Relaxed point defects in AlInSb2 (Pna21)

Each is one defect in a periodic cell, named by the atoms that it adds and removes. Nearby atoms may have rearranged, and its site needn't be the most stable one. Unless it was free, the lattice is the bulk crystal's, which may come from another functional.

Sb in place of one Al atom (Al23In24Sb49, charge +2), relaxed in r2SCAN+rVV10:
96
Lattice="-7.7222 -8.9257 -7.3614 -7.7222 8.9257 -7.3614 15.4445 0 -7.3614" pbc="T T T"
Sb 0.576 1.047 -19.222
Al 3.25 -3.352 -18.385
Al -0.658 -1.196 -18.395
In -4.558 1.099 -18.36
In 3.292 1.109 -18.362
Sb -4.412 -3.419 -15.73
Sb 3.327 -3.42 -15.721
Sb -8.257 -1.032 -15.739
Sb -0.547 -1.034 -15.734
Sb 3.306 5.493 -15.725
Sb -4.568 1.201 -15.55
Sb 3.158 1.203 -15.55
Sb -0.707 3.275 -15.548
Al 4.42 -5.604 -14.676
In 0.687 -3.36 -14.703
In -10.848 -1.2 -14.672
In -3.181 -1.105 -14.707
In 4.547 -1.1 -14.686
Al -7.088 1.123 -14.713
Al 0.629 1.124 -14.719
Al -3.24 3.349 -14.716
Al 4.496 3.347 -14.703
In 0.679 5.585 -14.696
Sb 0.563 -7.895 -12.057
Sb -3.278 -5.491 -12.058
Sb -7.142 1.029 -12.05
Sb 0.567 1.033 -12.055
Sb 8.285 1.034 -12.058
Sb -3.291 3.416 -12.05
Sb 4.398 -5.514 -12.026
Sb -11.003 3.442 -12.04
Sb 4.427 3.418 -12.041
Sb -6.989 -3.26 -11.891
Sb 0.719 -3.266 -11.885
Sb 8.454 -3.248 -11.872
Sb -10.846 -1.218 -11.868
Sb -3.133 -1.202 -11.889
Sb 4.579 -1.199 -11.875
Sb 0.719 5.649 -11.879
Sb 8.452 5.633 -11.866
Sb 4.554 7.726 -11.864
In -8.394 -5.568 -11.125
Al -4.469 -3.343 -11.051
Al -4.474 5.573 -11.056
In -0.659 -5.574 -11.036
In 6.999 -5.485 -10.999
Al 3.233 -3.334 -11.033
Al 10.972 -3.338 -11.026
Al -8.32 -1.122 -11.037
Al -0.616 -1.123 -11.042
Al 7.097 -1.109 -11.036
In -4.521 1.099 -11.028
In 3.185 1.102 -11.022
In 10.899 1.1 -11.04
In -8.373 3.341 -11.029
In -0.672 3.347 -11.028
In 7.04 3.332 -11.018
Al 3.234 5.564 -11.032
Al -0.608 7.798 -11.045
Sb -4.407 -3.411 -8.381
Sb 3.302 -3.425 -8.368
Sb -8.29 -1.023 -8.372
Sb -0.557 -1.041 -8.371
Sb 7.161 -1.038 -8.372
Sb -4.41 5.483 -8.386
Sb -8.368 7.768 -8.392
Sb -4.401 -7.748 -8.261
Sb -8.508 -5.519 -8.262
Sb -0.706 -5.668 -8.214
Sb -4.576 1.194 -8.21
Sb 3.159 1.198 -8.2
Sb 10.843 1.201 -8.22
Sb -8.437 3.264 -8.211
Sb -0.709 3.267 -8.203
Sb 7.011 3.275 -8.201
In 0.681 -3.352 -7.351
In 4.54 -1.11 -7.353
Al -7.091 1.126 -7.36
Al 0.632 1.12 -7.386
Al 8.325 1.122 -7.359
Al -3.231 3.325 -7.367
Al 4.487 3.347 -7.367
In 0.689 5.566 -7.354
Sb -7.08 -7.794 -7.341
Al -3.206 -5.52 -7.332
In -6.991 -3.279 -7.316
In -3.173 -1.09 -7.349
In 12.166 -1.092 -7.299
In -6.993 5.505 -7.306
Sb 0.574 1.033 -4.705
Sb -3.315 3.42 -4.698
Sb 0.725 -3.279 -4.524
Sb -3.145 -1.199 -4.524
Sb 4.597 -1.219 -4.53
In 3.207 1.098 -3.764
Al -0.612 -1.124 -3.74

One interstitial Al atom (Al25In24Sb48, charge +3), relaxed in r2SCAN+rVV10:
97
Lattice="-7.7222 -8.9257 -7.3614 -7.7222 8.9257 -7.3614 15.4445 0 -7.3614" pbc="T T T"
Sb 0.533 1.005 -19.463
Al 3.226 -3.325 -18.428
Al -0.626 -1.138 -18.39
In -4.544 1.132 -18.392
In 3.107 1.062 -18.39
Sb 3.288 -3.411 -15.767
Sb -8.287 -1.014 -15.754
Sb -4.415 -3.41 -15.744
Sb -0.539 -1.029 -15.734
Sb -4.576 1.223 -15.579
Sb 3.152 1.218 -15.581
Sb -0.703 3.27 -15.588
Sb 3.313 5.525 -15.426
In -3.175 -1.08 -14.765
Al -7.095 1.125 -14.75
Al 4.452 -5.555 -14.745
In 0.678 -3.353 -14.719
In -10.896 -1.101 -14.736
In 4.504 -1.108 -14.722
Al 0.63 1.127 -14.73
Al 4.529 3.291 -14.665
Al -3.233 3.355 -14.748
In 0.595 5.582 -14.653
Sb 0.571 -7.888 -12.072
Sb -3.298 -5.518 -12.076
Sb 4.417 -5.483 -12.082
Sb 0.579 1.041 -12.067
Sb -7.194 1.052 -12.085
Sb 8.249 1.07 -12.083
Sb -3.28 3.444 -12.083
Sb 4.425 3.407 -12.019
Sb -11.035 3.459 -12.035
Sb -7.074 -3.257 -11.936
Sb 0.719 -3.266 -11.905
Sb 8.492 -3.279 -11.875
Sb -10.876 -1.176 -11.918
Sb 4.588 -1.209 -11.91
Sb -3.136 -1.132 -11.925
Sb 0.697 5.663 -11.855
Sb 8.431 5.664 -11.902
Sb 4.575 7.747 -11.844
Al -4.515 -3.297 -11.335
In -8.415 -5.583 -11.069
In -0.667 -5.567 -11.07
Al 3.236 -3.336 -11.059
Al -8.366 -1.099 -11.071
Al -0.609 -1.118 -11.086
Al 7.103 -1.077 -11.066
In -4.563 1.156 -11.088
Al -4.442 5.599 -11.058
Al 3.233 5.583 -11.052
Al -0.626 7.825 -11.052
In 7.017 -5.648 -11.044
In 3.19 1.086 -11.026
In 10.832 1.172 -11.039
In -0.674 3.342 -11.039
In -8.32 3.4 -11.034
In 7.041 3.384 -11.01
Al 10.967 -3.352 -10.642
Sb -4.402 -3.416 -8.533
Sb 3.334 -3.409 -8.399
Sb -8.312 -0.986 -8.397
Sb -0.474 -1.044 -8.406
Sb 7.175 -1.032 -8.402
Sb -4.423 5.519 -8.393
Sb -4.605 1.267 -8.253
Sb -4.581 -7.729 -8.232
Sb -8.471 -5.716 -8.241
Sb -0.683 -5.642 -8.237
Sb 3.155 1.201 -8.215
Sb 10.871 1.207 -8.225
Sb -8.429 3.284 -8.224
Sb -0.717 3.267 -8.224
Sb 7.02 3.27 -8.203
In -7.171 -3.367 -7.499
In -3.106 -0.966 -7.505
Al -7.091 -7.827 -7.399
Al -3.198 -5.618 -7.444
In 0.731 -3.368 -7.374
In 4.55 -1.092 -7.37
Al -7.103 1.141 -7.375
Al 0.638 1.15 -7.379
Al 8.346 1.122 -7.374
Al -3.226 3.38 -7.377
Al 4.488 3.351 -7.396
In -7.032 5.579 -7.354
In 0.668 5.583 -7.415
In 12.319 -1.008 -7.278
Al -4.51 -3.263 -5.9
Sb 0.533 1.026 -4.717
Sb -3.307 3.438 -4.713
Sb 0.767 -3.256 -4.565
Sb 4.587 -1.178 -4.551
Sb -3.199 -1.212 -4.52
Al -0.593 -1.158 -3.719
In 3.162 1.097 -3.7
Sb -0.56 -1.05 -1.053

Sb in place of one In atom (Al24In23Sb49, charge +2), relaxed in r2SCAN+rVV10:
96
Lattice="-7.7222 -8.9257 -7.3614 -7.7222 8.9257 -7.3614 15.4445 0 -7.3614" pbc="T T T"
Sb 0.578 1.013 -19.4
Al 3.235 -3.342 -18.409
Al -0.63 -1.14 -18.397
In -4.549 1.08 -18.379
In 3.194 1.097 -18.378
Sb -4.408 -3.423 -15.727
Sb 3.272 -3.423 -15.741
Sb -8.278 -1.025 -15.734
Sb -0.569 -1.034 -15.731
Sb 3.29 5.499 -15.745
Sb -4.586 1.204 -15.559
Sb 3.168 1.197 -15.564
Sb -0.696 3.27 -15.563
Al 4.451 -5.539 -14.68
In 0.648 -3.354 -14.7
In -10.889 -1.122 -14.704
In -3.192 -1.101 -14.706
In 4.468 -1.133 -14.661
Al -7.113 1.131 -14.715
Al 0.634 1.109 -14.727
Al -3.234 3.339 -14.728
Al 4.491 3.346 -14.722
In 0.679 5.572 -14.682
Sb 0.568 -7.898 -12.07
Sb 0.562 1.032 -12.059
Sb -3.286 3.426 -12.059
Sb 4.423 3.425 -12.057
Sb -3.288 -5.506 -12.04
Sb 4.4 -5.508 -12.028
Sb -7.15 1.035 -12.038
Sb 8.3 1.057 -12.034
Sb -11.003 3.404 -12.041
Sb -7 -3.271 -11.912
Sb 0.719 -3.271 -11.882
Sb -10.862 -1.201 -11.877
Sb -3.138 -1.202 -11.877
Sb 4.554 -1.195 -11.862
Sb 0.722 5.654 -11.868
Sb 8.439 5.654 -11.886
Sb 4.576 7.719 -11.885
Sb 8.436 -3.283 -11.833
In -8.385 -5.569 -11.108
Al -4.492 -3.346 -11.084
Al 11.029 -3.348 -11.056
Al -8.331 -1.142 -11.081
Al 7.071 -1.072 -11.06
In -0.658 -5.581 -11.041
In 7.004 -5.646 -11.021
Al 3.229 -3.345 -11.021
Al -0.613 -1.126 -11.047
In -4.519 1.111 -11.048
In 3.172 1.127 -11.021
In 10.919 1.111 -11.014
In -0.67 3.347 -11.028
In -8.373 3.36 -11.025
In 7.032 3.371 -11.016
Al -4.469 5.58 -11.047
Al 3.244 5.577 -11.035
Al -0.614 7.804 -11.043
Sb -4.369 -3.403 -8.365
Sb 3.314 -3.422 -8.361
Sb -0.554 -1.052 -8.375
Sb -8.314 -1.008 -8.363
Sb 7.191 -1.044 -8.39
Sb -4.421 5.507 -8.376
Sb -4.558 -7.747 -8.219
Sb -8.447 -5.694 -8.232
Sb -0.724 -5.636 -8.214
Sb -4.563 1.224 -8.224
Sb 3.148 1.195 -8.201
Sb 10.912 1.21 -8.2
Sb -8.434 3.25 -8.208
Sb -0.711 3.26 -8.203
Sb 7.003 3.263 -8.2
In 4.552 -1.101 -7.358
Al 0.623 1.117 -7.361
Al 8.367 1.132 -7.376
Al 4.479 3.341 -7.354
Al -3.227 3.363 -7.36
In 0.683 5.572 -7.39
Al -7.046 -7.833 -7.329
Al -3.235 -5.633 -7.332
Sb -7.035 -3.357 -7.346
In 0.695 -3.356 -7.338
In 12.26 -1.116 -7.339
In -3.156 -1.021 -7.31
Al -7.049 1.148 -7.321
In -7.033 5.571 -7.342
Sb 0.584 1.022 -4.688
Sb -3.305 3.425 -4.689
Sb 0.728 -3.267 -4.519
Sb -3.125 -1.183 -4.509
Sb 4.594 -1.208 -4.537
Al -0.6 -1.126 -3.671
In 3.21 1.092 -3.682
Sb -0.566 -1.023 -1.005

In in place of one Sb atom (Al24In25Sb47, charge -2), relaxed in r2SCAN+rVV10:
96
Lattice="-7.7222 -8.9257 -7.3614 -7.7222 8.9257 -7.3614 15.4445 0 -7.3614" pbc="T T T"
Sb 0.523 1.052 -19.401
Al 3.248 -3.34 -18.388
Al -0.61 -1.109 -18.403
In -4.549 1.13 -18.394
In 3.154 1.132 -18.405
Sb -4.427 -3.41 -15.73
Sb 3.317 -3.415 -15.715
Sb -8.289 -1.031 -15.726
Sb -0.547 -1.021 -15.728
Sb 3.332 5.506 -15.713
Sb -4.571 1.214 -15.566
Sb 3.145 1.212 -15.565
Sb -0.735 3.253 -15.589
In 0.67 5.566 -14.761
Al 4.497 -5.59 -14.709
In 0.688 -3.338 -14.702
In -10.918 -1.092 -14.697
In -3.174 -1.088 -14.714
In 4.571 -1.083 -14.705
Al -7.09 1.128 -14.723
Al 0.615 1.152 -14.711
Al -3.225 3.354 -14.705
Al 4.484 3.353 -14.695
Sb -3.287 -5.494 -12.061
Sb -7.129 1.025 -12.058
Sb 0.543 -7.893 -12.036
Sb 4.45 -5.52 -12.038
Sb 0.53 1.051 -12.043
Sb 8.251 1.061 -12.046
Sb -10.994 3.434 -12.04
Sb -3.321 3.434 -12.034
Sb 4.42 3.423 -12.023
Sb -7.013 -3.268 -11.869
Sb 0.729 -3.26 -11.875
Sb -10.874 -1.185 -11.877
Sb -3.134 -1.2 -11.893
Sb 4.558 -1.166 -11.876
Sb 0.712 5.665 -11.913
Sb 8.448 5.675 -11.873
Sb 4.579 7.742 -11.863
In 8.49 -3.159 -11.8
In 7.144 -5.415 -11.086
Al 3.265 -3.35 -11.055
In -8.417 -5.583 -11.013
In -0.67 -5.561 -11.019
Al -4.473 -3.342 -11.041
Al 10.938 -3.339 -11.036
Al -8.35 -1.106 -11.035
Al -0.618 -1.122 -11.03
Al 7.094 -1.133 -11.045
In -4.524 1.096 -11.004
In 3.15 1.104 -11.027
In 10.884 1.074 -11.038
In -8.392 3.328 -11.026
In -0.69 3.378 -11.031
In 7.06 3.376 -11.028
Al -4.505 5.587 -11.026
Al 3.23 5.593 -11.045
Al -0.632 7.794 -11.038
Sb -4.461 -3.426 -8.395
Sb 3.306 -3.414 -8.369
Sb -8.257 -1.06 -8.387
Sb -0.575 -1.028 -8.359
Sb 7.145 -1.006 -8.359
Sb -4.426 5.506 -8.359
Sb -4.582 -7.707 -8.182
Sb -0.715 -5.653 -8.195
Sb -8.426 -5.635 -8.211
Sb -4.58 1.187 -8.181
Sb 3.145 1.207 -8.2
Sb 10.86 1.205 -8.204
Sb -8.435 3.27 -8.197
Sb -0.719 3.275 -8.201
Sb 7.018 3.283 -8.199
Al -3.244 -5.548 -7.351
Al -7.121 1.11 -7.355
Al 0.623 1.128 -7.36
Al -3.247 3.342 -7.352
Al 4.488 3.352 -7.367
Al -7.119 -7.787 -7.341
In 0.682 -3.345 -7.342
In -3.205 -1.142 -7.324
In 4.545 -1.095 -7.328
In 12.256 -1.1 -7.329
Al 8.337 1.126 -7.341
In -7.057 5.581 -7.338
In 0.672 5.579 -7.326
In -7.043 -3.352 -7.157
Sb 0.59 1.054 -4.694
Sb -3.315 3.416 -4.684
Sb 0.701 -3.266 -4.514
Sb -3.107 -1.205 -4.502
Sb 4.56 -1.199 -4.502
Al -0.604 -1.092 -3.678
In 3.197 1.125 -3.645
Sb -0.56 -1.023 -1.004

Al in place of one Sb atom (Al25In24Sb47, charge -2), relaxed in r2SCAN+rVV10:
96
Lattice="-7.7222 -8.9257 -7.3614 -7.7222 8.9257 -7.3614 15.4445 0 -7.3614" pbc="T T T"
Sb 0.521 1.065 -19.398
Al 3.246 -3.34 -18.39
Al -0.612 -1.105 -18.405
In -4.534 1.135 -18.397
In 3.155 1.13 -18.41
Sb -4.424 -3.412 -15.728
Sb 3.319 -3.416 -15.716
Sb -8.286 -1.03 -15.727
Sb -0.548 -1.025 -15.729
Sb 3.318 5.506 -15.735
Sb -4.572 1.212 -15.566
Sb 3.148 1.207 -15.569
Sb -0.728 3.256 -15.604
Al 4.503 -5.589 -14.705
In 0.689 -3.344 -14.704
In -10.915 -1.091 -14.696
In -3.174 -1.09 -14.711
In 4.576 -1.085 -14.7
Al -7.092 1.128 -14.719
Al 0.617 1.151 -14.72
Al -3.22 3.353 -14.716
Al 4.478 3.358 -14.707
In 0.67 5.562 -14.747
Sb -3.293 -5.495 -12.055
Sb -7.14 1.03 -12.051
Sb 0.555 -7.892 -12.042
Sb 4.476 -5.512 -12.032
Sb 0.541 1.048 -12.049
Sb 8.256 1.038 -12.045
Sb -11.016 3.449 -12.039
Sb -3.313 3.429 -12.043
Sb 4.421 3.422 -12.032
Sb -7.011 -3.268 -11.873
Sb 0.727 -3.263 -11.876
Sb -10.87 -1.187 -11.875
Sb -3.137 -1.202 -11.888
Sb 4.585 -1.177 -11.871
Sb 0.715 5.664 -11.903
Sb 8.445 5.673 -11.876
Sb 4.578 7.738 -11.87
Al 8.468 -3.194 -11.819
In 7.188 -5.365 -11.102
Al 3.266 -3.351 -11.06
Al 10.854 -3.333 -11.065
Al 7.144 -1.204 -11.068
In -8.412 -5.577 -11.001
In -0.671 -5.565 -11.021
Al -4.479 -3.342 -11.029
Al -8.346 -1.112 -11.024
Al -0.618 -1.121 -11.032
In -4.528 1.099 -11.005
In 3.165 1.095 -11.031
In 10.89 1.077 -11.042
In -8.408 3.338 -11.027
In -0.684 3.372 -11.03
In 7.06 3.362 -11.034
Al -4.496 5.585 -11.032
Al 3.234 5.589 -11.043
Al -0.626 7.798 -11.038
Sb -4.477 -3.425 -8.378
Sb 3.304 -3.416 -8.372
Sb -8.247 -1.072 -8.371
Sb -0.574 -1.03 -8.361
Sb 7.156 -1.017 -8.375
Sb -4.424 5.508 -8.362
Sb -4.582 -7.709 -8.184
Sb -0.717 -5.655 -8.196
Sb -8.415 -5.616 -8.195
Sb -4.577 1.188 -8.182
Sb 3.147 1.203 -8.2
Sb 10.866 1.206 -8.206
Sb -8.437 3.269 -8.197
Sb -0.717 3.273 -8.202
Sb 7.016 3.278 -8.202
Al -3.247 -5.548 -7.35
Al -7.119 1.11 -7.355
Al 0.624 1.125 -7.358
Al 8.34 1.12 -7.351
Al -3.245 3.343 -7.353
Al 4.487 3.35 -7.364
Al -7.12 -7.783 -7.34
In 0.682 -3.347 -7.343
In -3.203 -1.143 -7.324
In 4.555 -1.1 -7.338
In 12.251 -1.108 -7.338
In -7.058 5.581 -7.342
In 0.674 5.578 -7.33
In -7.039 -3.342 -7.08
Sb 0.579 1.051 -4.689
Sb -3.309 3.418 -4.684
Sb 0.706 -3.267 -4.514
Sb -3.125 -1.218 -4.502
Sb 4.567 -1.197 -4.51
Al -0.616 -1.101 -3.679
In 3.191 1.118 -3.646
Sb -0.561 -1.022 -1.005
